Relaxed structures from a DFT study of I in place of one Ti atom 4.7 Å below the Si-terminated C54-TiSi2(111) surface; axes a < b < c

They can include metastable forms, forms that only their symmetry keeps from distorting, and reference structures, such as a clean host or a free molecule. Many lattices were held, and may come from another functional. Learned potentials proposed many of the starting structures, and made any amorphous part.

A slab (1 I, 36 Si and 17 Ti atoms), relaxed in rev-vdW-DF2 with the first 15 atoms held:
54
Lattice="7.6399 0 0 -3.5942 8.9087 0 0 0 24.4" pbc="T T F"
Si 1.923 2.756 5.5
Si -1.822 5.725 5.5
Si 2.073 8.695 5.5
Si 4.988 2.775 6.434
Si 1.243 5.744 6.434
Si -2.502 8.714 6.434
Ti 3.425 0.784 6.756
Ti -0.319 3.754 6.756
Ti 3.576 6.724 6.756
Ti 6.49 0.804 7.689
Ti 2.746 3.773 7.689
Ti -0.999 6.743 7.689
Si 1.183 1.783 8.011
Si 5.079 4.752 8.011
Si 1.334 7.722 8.011
Si 4.264 1.823 8.93
Si 0.509 4.791 8.926
Si 4.409 7.771 8.938
Si -1.105 2.861 9.224
Si 2.781 5.833 9.192
Si -0.953 8.803 9.206
Si 1.944 2.847 10.147
Si -1.798 5.818 10.147
Si 2.096 8.812 10.156
Ti 0.397 0.87 10.541
Ti 4.268 3.836 10.483
Ti 0.535 6.804 10.492
Ti 3.45 0.899 11.419
Ti 3.586 6.829 11.384
Ti -0.304 3.862 11.45
Si 2.027 4.81 11.685
Si -1.723 7.793 11.713
Si 5.794 1.854 11.758
Si 1.232 1.956 12.724
Si 5.134 4.822 12.69
Si 1.41 7.852 12.688
Si 3.535 2.917 12.979
Si -0.264 5.935 12.967
Si 3.691 8.902 12.992
Si 2.804 5.928 13.701
Si -0.861 8.773 13.798
Si -1.096 2.962 13.904
Ti -2.528 6.88 14.165
Ti 4.962 0.977 14.318
Ti 1.279 4.015 14.307
Ti 4.296 3.941 15.149
Si 2.263 1.805 15.195
Ti 0.615 6.943 15.151
Si 3.031 8.031 15.225
Si -0.975 4.971 15.423
Si 2.713 5.68 16.101
Si -1.467 8.339 16.122
Si 5.1 6.092 16.844
I 4.919 1.984 17.006

A slab (1 I, 36 Si and 17 Ti atoms), relaxed in rev-vdW-DF2 with the first 15 atoms held:
54
Lattice="7.6399 0 0 -3.5942 8.9087 0 0 0 24.4" pbc="T T F"
Si 1.923 2.756 5.5
Si -1.822 5.725 5.5
Si 2.073 8.695 5.5
Si 4.988 2.775 6.434
Si 1.243 5.744 6.434
Si -2.502 8.714 6.434
Ti 3.425 0.784 6.756
Ti -0.319 3.754 6.756
Ti 3.576 6.724 6.756
Ti 6.49 0.804 7.689
Ti 2.746 3.773 7.689
Ti -0.999 6.743 7.689
Si 1.183 1.783 8.011
Si 5.079 4.752 8.011
Si 1.334 7.722 8.011
Si 4.263 1.827 8.927
Si 0.517 4.795 8.923
Si 4.405 7.777 8.93
Si -1.1 2.855 9.21
Si 2.788 5.831 9.208
Si -0.947 8.804 9.214
Si 1.947 2.844 10.146
Si -1.795 5.822 10.135
Si 2.101 8.797 10.145
Ti 0.397 0.862 10.533
Ti 4.274 3.849 10.481
Ti 0.539 6.801 10.505
Ti 3.442 0.897 11.436
Ti -0.307 3.874 11.406
Ti 3.581 6.85 11.415
Si 5.797 1.832 11.727
Si 2.033 4.811 11.706
Si -1.725 7.782 11.696
Si 1.254 1.925 12.745
Si 5.117 4.907 12.678
Si 1.408 7.861 12.709
Si 3.524 2.965 12.945
Si -0.234 5.914 12.987
Si 3.719 8.89 13.064
Si -1.091 3.045 13.706
Si 2.817 5.95 13.719
Si -0.885 8.817 13.737
Ti 4.993 1.009 14.329
Ti 1.267 3.976 14.322
Ti -2.465 6.862 14.4
Ti 4.355 3.948 15.118
Ti 0.658 6.936 15.149
Si 2.617 2.018 15.331
Si 3.109 8.24 15.393
Si -0.915 4.92 15.522
Si 6.521 2.563 16.042
Si 2.92 5.907 16.065
Si -0.929 8.734 16.097
I -0.359 1.735 18.327

A slab (1 I, 36 Si and 17 Ti atoms), relaxed in rev-vdW-DF2 with the first 15 atoms held:
54
Lattice="7.6399 0 0 -3.5942 8.9087 0 0 0 24.4" pbc="T T F"
Si 1.923 2.756 5.5
Si -1.822 5.725 5.5
Si 2.073 8.695 5.5
Si 4.988 2.775 6.434
Si 1.243 5.744 6.434
Si -2.502 8.714 6.434
Ti 3.425 0.784 6.756
Ti -0.319 3.754 6.756
Ti 3.576 6.724 6.756
Ti 6.49 0.804 7.689
Ti 2.746 3.773 7.689
Ti -0.999 6.743 7.689
Si 1.183 1.783 8.011
Si 5.079 4.752 8.011
Si 1.334 7.722 8.011
Si 4.257 1.835 8.929
Si 0.509 4.797 8.933
Si 4.416 7.765 8.927
Si -1.101 2.856 9.225
Si 2.788 5.828 9.206
Si -0.946 8.793 9.21
Si 1.95 2.858 10.133
Si -1.798 5.831 10.148
Si 2.1 8.792 10.129
Ti 0.401 0.861 10.518
Ti 4.287 3.842 10.514
Ti 0.544 6.809 10.513
Ti 3.438 0.9 11.4
Ti 3.565 6.861 11.404
Ti -0.312 3.851 11.454
Si 5.787 1.822 11.69
Si 2.042 4.796 11.718
Si -1.725 7.78 11.749
Si 1.287 1.913 12.735
Si 5.176 4.869 12.716
Si 1.375 7.96 12.767
Si 3.553 2.997 12.964
Si -0.207 5.918 12.959
Si 3.723 8.89 12.971
Si 2.839 5.936 13.703
Si -0.782 8.837 13.746
Si -1.132 2.823 13.832
Ti 1.269 3.973 14.318
Ti -2.488 6.889 14.333
Ti 0.486 0.995 15.141
Ti 0.628 6.956 15.128
Ti 4.399 3.935 15.239
Si 2.766 2.019 15.359
Si -0.937 5.073 15.422
Si 2.831 8.111 15.362
Si 2.779 5.731 16.032
Si -1.127 8.569 16.096
Si -0.813 2.884 16.188
I 3.961 2.71 17.824

A slab (1 I, 36 Si and 17 Ti atoms), relaxed in rev-vdW-DF2 with the first 15 atoms held:
54
Lattice="7.6399 0 0 -3.5942 8.9087 0 0 0 24.4" pbc="T T F"
Si 1.923 2.756 5.5
Si -1.822 5.725 5.5
Si 2.073 8.695 5.5
Si 4.988 2.775 6.434
Si 1.243 5.744 6.434
Si -2.502 8.714 6.434
Ti 3.425 0.784 6.756
Ti -0.319 3.754 6.756
Ti 3.576 6.724 6.756
Ti 6.49 0.804 7.689
Ti 2.746 3.773 7.689
Ti -0.999 6.743 7.689
Si 1.183 1.783 8.011
Si 5.079 4.752 8.011
Si 1.334 7.722 8.011
Si 4.254 1.835 8.923
Si 0.509 4.8 8.934
Si 4.415 7.757 8.935
Si -1.1 2.865 9.218
Si 2.788 5.829 9.219
Si -0.95 8.791 9.202
Si 1.934 2.867 10.144
Si 2.102 8.776 10.142
Si -1.796 5.829 10.155
Ti 0.39 0.856 10.514
Ti 4.272 3.835 10.511
Ti 0.549 6.807 10.52
Ti 3.425 0.915 11.378
Ti 3.584 6.862 11.42
Ti -0.32 3.843 11.468
Si 5.762 1.827 11.632
Si -1.699 7.798 11.745
Si 2.051 4.817 11.75
Si 1.224 1.877 12.702
Si 5.147 4.863 12.714
Si 1.379 7.929 12.743
Si 3.502 2.95 13.029
Si -0.194 5.933 12.972
Si 3.689 8.871 13.023
Si 2.904 0.034 13.756
Si 6.419 2.707 13.782
Si 2.788 5.954 13.839
Ti 1.172 3.885 14.234
Ti -2.41 6.955 14.18
Ti 0.389 0.99 15.204
Ti 4.351 4.09 15.203
Ti 0.784 7.064 15.221
Si -0.919 5.264 15.394
Si 2.762 2.103 15.509
Si 3.552 6.801 15.936
Si -1.143 8.605 16.039
Si -0.924 3.058 16.087
Si 2.103 5.031 16.326
I 5.871 0.001 17.058

A slab (1 I, 36 Si and 17 Ti atoms), relaxed in rev-vdW-DF2 with the first 15 atoms held:
54
Lattice="7.6399 0 0 -3.5942 8.9087 0 0 0 24.4" pbc="T T F"
Si 1.923 2.756 5.5
Si -1.822 5.725 5.5
Si 2.073 8.695 5.5
Si 4.988 2.775 6.434
Si 1.243 5.744 6.434
Si -2.502 8.714 6.434
Ti 3.425 0.784 6.756
Ti -0.319 3.754 6.756
Ti 3.576 6.724 6.756
Ti 6.49 0.804 7.689
Ti 2.746 3.773 7.689
Ti -0.999 6.743 7.689
Si 1.183 1.783 8.011
Si 5.079 4.752 8.011
Si 1.334 7.722 8.011
Si 4.379 1.965 8.796
Si -1.164 8.852 8.83
Si 0.511 4.83 8.937
Si 4.402 7.669 9.004
Si -1.03 2.856 9.274
Si 2.806 5.774 9.27
Si 1.872 3.053 10.108
Si -1.774 5.825 10.142
Si 2.319 8.687 10.109
Ti 0.451 0.904 10.552
Ti 4.345 3.821 10.58
Ti 0.614 6.771 10.637
I 3.189 0.438 11.177
Ti -0.265 3.897 11.486
Ti 3.621 6.78 11.491
Si 5.828 1.832 11.865
Si 2.12 4.74 11.87
Si -1.679 7.281 12.107
Si 1.189 2.018 12.833
Si 5.205 4.802 12.84
Si 1.606 7.719 12.957
Si 3.787 8.857 13.036
Si 3.62 2.861 13.109
Si -0.065 5.804 13.198
Si -0.951 2.975 13.857
Si 2.972 5.846 13.894
Si -0.762 8.863 14.101
Ti 5.187 0.955 14.52
Ti -2.346 6.858 14.532
Ti 1.4 3.9 14.565
Ti 0.6 0.97 15.218
Ti 4.49 3.957 15.26
Ti 0.741 6.933 15.333
Si 2.928 2.004 15.637
Si 3.078 7.981 15.607
Si -0.843 5.048 15.693
Si -0.973 2.699 16.206
Si 2.876 5.657 16.262
Si -0.907 8.595 16.451
